Relaxed crystal structures

NiCr2O4 (I41md), relaxed in r2SCAN:
{"group": "I4_1md", "cell": {"a": 5.948, "c": 8.086}, "sites": [["Ni", "4a", 0, 0, 0.982], ["Cr", "8b", 0, 0.2511, 0.6148], ["O", "8b", 0, 0.2834, 0.8617], ["O", "8b", 0, 0.2263, 0.3728]]}

PdCr2O4 (I41/amd), relaxed in r2SCAN:
{"group": "I4_1/amd", "origin": 2, "cell": {"a": 6.123, "c": 8.199}, "sites": [["Pd", "4a", 0, 0.75, 0.125], ["Cr", "8d", 0, 0, 0.5], ["O", "16h", 0, 0.4553, 0.2615]]}

NiMo2S4 (P-1), relaxed in r2SCAN:
{"group": "P-1", "cell": {"a": 6.608, "b": 6.501, "c": 5.899, "alpha": 90.29, "beta": 114.03, "gamma": 75.65}, "sites": [["Ni", "1a", 0, 0, 0], ["Ni", "1c", 0, 0.5, 0], ["Mo", "2i", 0.514, 0.8895, 0.3122], ["Mo", "2i", 0.5181, 0.3516, 0.3185], ["S", "2i", 0.2002, 0.9524, 0.4297], ["S", "2i", 0.2197, 0.4432, 0.4515], ["S", "2i", 0.7318, 0.8163, 0.0268], ["S", "2i", 0.7204, 0.3196, 0.0138]]}

PdCr2O4 (P-1), relaxed in r2SCAN:
{"group": "P-1", "cell": {"a": 2.994, "b": 5.035, "c": 5.483, "alpha": 70.3, "beta": 90, "gamma": 92.84}, "sites": [["Pd", "1a", 0, 0, 0], ["Cr", "2i", 0.7398, 0.2562, 0.4706], ["O", "2i", 0.2337, 0.3294, 0.6836], ["O", "2i", 0.7766, 0.8558, 0.7088]]}

NiCr2O4 (C2/m), relaxed in r2SCAN:
{"group": "C2/m", "cell": {"a": 10.2, "b": 5.854, "c": 6.041, "beta": 127.85}, "sites": [["Ni", "4i", 0.136, 0, 0.3823], ["Cr", "2d", 0, 0.5, 0.5], ["Cr", "2b", 0, 0.5, 0], ["Cr", "4e", 0.25, 0.25, 0], ["O", "4i", 0.2551, 0, 0.7863], ["O", "4i", 0.2545, 0, 0.2226], ["O", "8j", 0.9957, 0.2742, 0.2452]]}

NiCr2O4 (Imma), relaxed in r2SCAN:
{"group": "Imma", "cell": {"a": 5.805, "b": 6.089, "c": 8.053}, "sites": [["Ni", "4e", 0, 0.25, 0.8621], ["Cr", "4b", 0, 0, 0.5], ["Cr", "4c", 0.25, 0.25, 0.25], ["O", "8h", 0, 0.4692, 0.2553], ["O", "8i", 0.2752, 0.25, 0.0037]]}

NiCr2S4 (I41md), relaxed in r2SCAN:
{"group": "I4_1md", "cell": {"a": 7.055, "c": 9.6}, "sites": [["Ni", "4a", 0, 0, 0.982], ["Cr", "8b", 0, 0.2509, 0.6141], ["S", "8b", 0, 0.2748, 0.8653], ["S", "8b", 0, 0.2345, 0.3677]]}
